Relaxed structures: P63mc AlN(10-10) on I4/mmm Ba2HfS4(001)

5 cells of AlN(10-10) on 3 of Ba2HfS4(001), with [0001] along [010]; the film is strained by −1.0% and −4.8% in the plane and +1.8% along its normal. The learned potential PET-MAD placed the film on the substrate, for up to three pairs of terminations. DFT then relaxed up to 6 Å on each side of the interface, with the rest of the substrate held and the rest of the film rigid, and the same atoms of each slab alone.

The interface (70 Al, 18 Ba, 9 Hf, 70 N and 36 S atoms), relaxed in r2SCAN+rVV10:
203
Lattice="4.9221 0 0 0 14.7663 0 0 0 53.76" pbc="T T F"
S 4.919 4.919 6.717
S 4.919 9.841 6.717
S 4.919 14.763 6.717
Ba 2.464 2.459 7.136
Ba 2.464 7.381 7.136
Ba 2.464 12.303 7.136
Hf 0.001 4.92 9.236
Hf 0.001 9.842 9.236
Hf 0.001 14.764 9.236
S 0.004 2.459 9.277
S 2.462 4.919 9.276
S 0.004 7.381 9.277
S 2.462 9.841 9.276
S 0.004 12.303 9.277
S 2.462 14.764 9.276
Ba 2.461 2.461 11.511
Ba 2.461 7.383 11.511
Ba 2.461 12.305 11.511
S 0 0 11.829
S 0 4.922 11.829
S 0 9.844 11.829
S 2.461 2.461 14.585
S 2.461 7.383 14.585
S 2.461 12.305 14.585
Ba 0 0 14.903
Ba 0 4.922 14.903
Ba 0 9.844 14.903
S 2.461 0 17.141
S 0 2.461 17.141
Hf 2.461 2.461 17.141
S 2.461 4.922 17.141
S 0 7.383 17.141
Hf 2.461 7.383 17.141
S 2.461 9.844 17.141
S 0 12.305 17.141
Hf 2.461 12.305 17.141
Ba 0 0 19.379
Ba 0 4.922 19.379
Ba 0 9.844 19.379
S 2.461 2.461 19.698
S 2.461 7.383 19.698
S 2.461 12.305 19.698
S 0 0 22.453
S 0 4.922 22.453
S 0 9.844 22.453
Ba 2.461 2.461 22.772
Ba 2.461 7.383 22.772
Ba 2.461 12.305 22.772
S 2.458 4.927 24.921
S 4.908 7.383 24.942
S 2.458 9.839 24.92
S 2.452 0 25.007
Hf 4.91 0 25.025
Hf 4.915 4.92 24.959
Hf 4.915 9.846 24.959
S 4.891 2.461 25.106
S 4.891 12.305 25.104
Ba 2.457 7.384 27.142
Ba 2.398 2.632 27.371
Ba 2.398 12.133 27.369
S 0.087 5.071 27.52
S 0.088 9.696 27.518
S 0.082 14.764 27.691
N 2.749 1.485 29.73
N 2.725 4.39 29.701
N 2.744 7.378 29.726
N 2.725 10.367 29.701
N 2.749 13.272 29.73
Al 4.543 1.389 29.839
Al 4.531 4.453 29.753
Al 4.531 10.305 29.753
Al 4.543 13.368 29.84
Al 4.503 7.378 30.02
N 0.283 2.937 30.594
Al 2.161 5.861 30.61
Al 2.161 8.896 30.611
N 0.284 11.82 30.595
Al 2.169 14.762 30.621
Al 2.172 2.949 30.658
N 0.287 5.882 30.715
N 0.286 8.875 30.714
Al 2.172 11.808 30.658
N 0.304 14.762 30.779
Al 4.606 2.943 32.444
N 2.732 5.899 32.44
N 2.733 8.858 32.44
Al 4.606 11.815 32.444
N 2.734 2.947 32.456
Al 4.6 5.887 32.506
Al 4.601 8.87 32.505
N 2.734 11.81 32.456
N 2.737 14.762 32.454
Al 4.6 14.762 32.526
N 0.277 1.486 33.429
Al 2.153 1.469 33.405
N 0.277 4.409 33.419
Al 2.155 4.424 33.404
N 0.273 7.379 33.428
Al 2.154 7.378 33.395
N 0.277 10.348 33.419
Al 2.155 10.333 33.404
N 0.277 13.271 33.429
Al 2.153 13.288 33.405
N 2.734 1.472 35.189
Al 4.609 1.472 35.206
N 2.734 4.425 35.189
Al 4.609 4.425 35.206
N 2.734 7.378 35.189
Al 4.609 7.379 35.206
N 2.734 10.332 35.189
Al 4.609 10.332 35.206
N 2.734 13.285 35.189
Al 4.609 13.285 35.206
Al 2.147 2.949 36.145
Al 2.147 5.902 36.145
Al 2.147 8.855 36.145
Al 2.147 11.808 36.145
Al 2.147 14.762 36.145
N 0.273 2.949 36.162
N 0.273 5.902 36.162
N 0.273 8.855 36.162
N 0.273 11.809 36.162
N 0.273 14.762 36.162
N 2.734 2.949 37.925
Al 4.609 2.949 37.942
N 2.734 5.902 37.925
Al 4.609 5.902 37.942
N 2.734 8.855 37.925
Al 4.609 8.855 37.942
N 2.734 11.808 37.925
Al 4.609 11.809 37.942
N 2.734 14.762 37.925
Al 4.609 14.762 37.942
N 0.273 1.472 38.897
Al 2.147 1.472 38.88
N 0.273 4.426 38.897
Al 2.147 4.425 38.88
N 0.273 7.379 38.897
Al 2.147 7.378 38.88
N 0.273 10.332 38.897
Al 2.147 10.332 38.88
N 0.273 13.285 38.897
Al 2.147 13.285 38.88
N 2.734 1.472 40.66
Al 4.609 1.472 40.677
N 2.734 4.425 40.66
Al 4.609 4.425 40.677
N 2.734 7.378 40.66
Al 4.609 7.379 40.677
N 2.734 10.332 40.66
Al 4.609 10.332 40.677
N 2.734 13.285 40.66
Al 4.609 13.285 40.677
N 0.273 2.949 41.633
Al 2.147 2.949 41.615
N 0.273 5.902 41.633
Al 2.147 5.902 41.615
N 0.273 8.855 41.633
Al 2.147 8.855 41.615
N 0.273 11.809 41.633
Al 2.147 11.808 41.615
N 0.273 14.762 41.633
Al 2.147 14.762 41.615
N 2.741 2.948 43.393
Al 4.618 2.948 43.419
N 2.741 5.901 43.393
Al 4.618 5.901 43.419
N 2.741 8.854 43.393
Al 4.618 8.854 43.419
N 2.741 11.807 43.393
Al 4.618 11.808 43.419
N 2.741 14.761 43.393
Al 4.618 14.761 43.419
Al 2.134 1.471 44.31
Al 2.134 4.424 44.31
Al 2.134 7.377 44.31
Al 2.134 10.331 44.31
Al 2.134 13.284 44.31
N 0.271 1.471 44.368
N 0.271 4.424 44.368
N 0.271 7.378 44.368
N 0.271 10.331 44.368
N 0.271 13.284 44.368
N 2.762 1.471 46.129
N 2.762 4.424 46.129
N 2.762 7.377 46.129
N 2.762 10.33 46.129
N 2.762 13.284 46.129
Al 4.633 1.47 46.226
Al 4.633 4.424 46.226
Al 4.633 7.377 46.226
Al 4.633 10.33 46.226
Al 4.633 13.284 46.226
Al 2.02 2.948 46.854
Al 2.02 5.901 46.854
Al 2.02 8.854 46.854
Al 2.02 11.808 46.854
Al 2.02 14.761 46.854
N 0.286 2.947 47.084
N 0.286 5.9 47.084
N 0.286 8.853 47.084
N 0.286 11.806 47.084
N 0.286 14.76 47.084

The strained slab of P63mc AlN(10-10) alone (70 Al and 70 N atoms), relaxed in r2SCAN+rVV10:
140
Lattice="4.9221 0 0 0 14.7663 0 0 0 30.72" pbc="T T F"
N 2.747 1.472 6.671
N 2.747 4.425 6.671
N 2.747 7.378 6.671
N 2.747 10.331 6.671
N 2.747 13.285 6.671
Al 4.478 1.472 6.911
Al 4.478 4.425 6.911
Al 4.478 7.378 6.911
Al 4.478 10.332 6.911
Al 4.478 13.285 6.911
Al 2.173 2.948 7.532
Al 2.173 5.902 7.532
Al 2.173 8.855 7.532
Al 2.173 11.808 7.532
Al 2.173 14.761 7.532
N 0.301 2.948 7.639
N 0.301 5.902 7.639
N 0.301 8.855 7.639
N 0.301 11.808 7.639
N 0.301 14.761 7.639
N 2.735 2.949 9.392
N 2.735 5.902 9.392
N 2.735 8.855 9.392
N 2.735 11.808 9.392
N 2.735 14.762 9.392
Al 4.599 2.949 9.453
Al 4.599 5.902 9.453
Al 4.599 8.855 9.453
Al 4.599 11.808 9.453
Al 4.599 14.762 9.453
Al 2.159 1.472 10.343
Al 2.159 4.425 10.343
Al 2.159 7.378 10.343
Al 2.159 10.332 10.343
Al 2.159 13.285 10.343
N 0.28 1.472 10.378
N 0.28 4.425 10.378
N 0.28 7.378 10.378
N 0.28 10.332 10.378
N 0.28 13.285 10.378
N 2.734 1.472 12.139
N 2.734 4.425 12.139
N 2.734 7.379 12.139
N 2.734 10.332 12.139
N 2.734 13.285 12.139
Al 4.609 1.472 12.156
Al 4.609 4.426 12.156
Al 4.609 7.379 12.156
Al 4.609 10.332 12.156
Al 4.609 13.285 12.156
N 0.273 2.949 13.111
Al 2.148 2.949 13.094
N 0.273 5.902 13.111
Al 2.148 5.902 13.094
N 0.273 8.856 13.111
Al 2.148 8.855 13.094
N 0.273 11.809 13.111
Al 2.148 11.809 13.094
N 0.273 14.762 13.111
Al 2.148 14.762 13.094
N 2.734 2.949 14.874
Al 4.609 2.949 14.891
N 2.734 5.902 14.874
Al 4.609 5.902 14.891
N 2.734 8.855 14.874
Al 4.609 8.856 14.891
N 2.734 11.809 14.874
Al 4.609 11.809 14.891
N 2.734 14.762 14.874
Al 4.609 14.762 14.891
N 0.273 1.473 15.847
Al 2.148 1.472 15.829
N 0.273 4.426 15.847
Al 2.148 4.425 15.829
N 0.273 7.379 15.847
Al 2.148 7.379 15.829
N 0.273 10.332 15.847
Al 2.148 10.332 15.829
N 0.273 13.286 15.847
Al 2.148 13.285 15.829
N 2.734 1.472 17.609
Al 4.609 1.472 17.626
N 2.734 4.425 17.609
Al 4.609 4.426 17.626
N 2.734 7.379 17.609
Al 4.609 7.379 17.626
N 2.734 10.332 17.609
Al 4.609 10.332 17.626
N 2.734 13.285 17.609
Al 4.609 13.285 17.626
N 0.273 2.949 18.582
Al 2.148 2.949 18.565
N 0.273 5.902 18.582
Al 2.148 5.902 18.565
N 0.273 8.856 18.582
Al 2.148 8.855 18.565
N 0.273 11.809 18.582
Al 2.148 11.809 18.565
N 0.273 14.762 18.582
Al 2.148 14.762 18.565
N 2.741 2.948 20.343
N 2.741 5.901 20.343
N 2.741 8.854 20.343
N 2.741 11.808 20.343
N 2.741 14.761 20.343
Al 4.618 2.948 20.369
Al 4.618 5.901 20.369
Al 4.618 8.855 20.369
Al 4.618 11.808 20.369
Al 4.618 14.761 20.369
N 0.272 1.472 21.317
Al 2.134 1.471 21.259
N 0.272 4.425 21.317
Al 2.134 4.425 21.259
N 0.272 7.378 21.317
Al 2.134 7.378 21.259
N 0.272 10.331 21.317
Al 2.134 10.331 21.259
N 0.272 13.284 21.317
Al 2.134 13.284 21.259
N 2.762 1.471 23.078
N 2.762 4.424 23.078
N 2.762 7.377 23.078
N 2.762 10.331 23.078
N 2.762 13.284 23.078
Al 4.634 1.471 23.175
Al 4.634 4.424 23.175
Al 4.634 7.377 23.175
Al 4.634 10.331 23.175
Al 4.634 13.284 23.175
Al 2.02 2.948 23.803
Al 2.02 5.901 23.803
Al 2.02 8.855 23.803
Al 2.02 11.808 23.803
Al 2.02 14.761 23.803
N 0.286 2.947 24.034
N 0.286 5.9 24.034
N 0.286 8.853 24.034
N 0.286 11.807 24.034
N 0.286 14.76 24.034
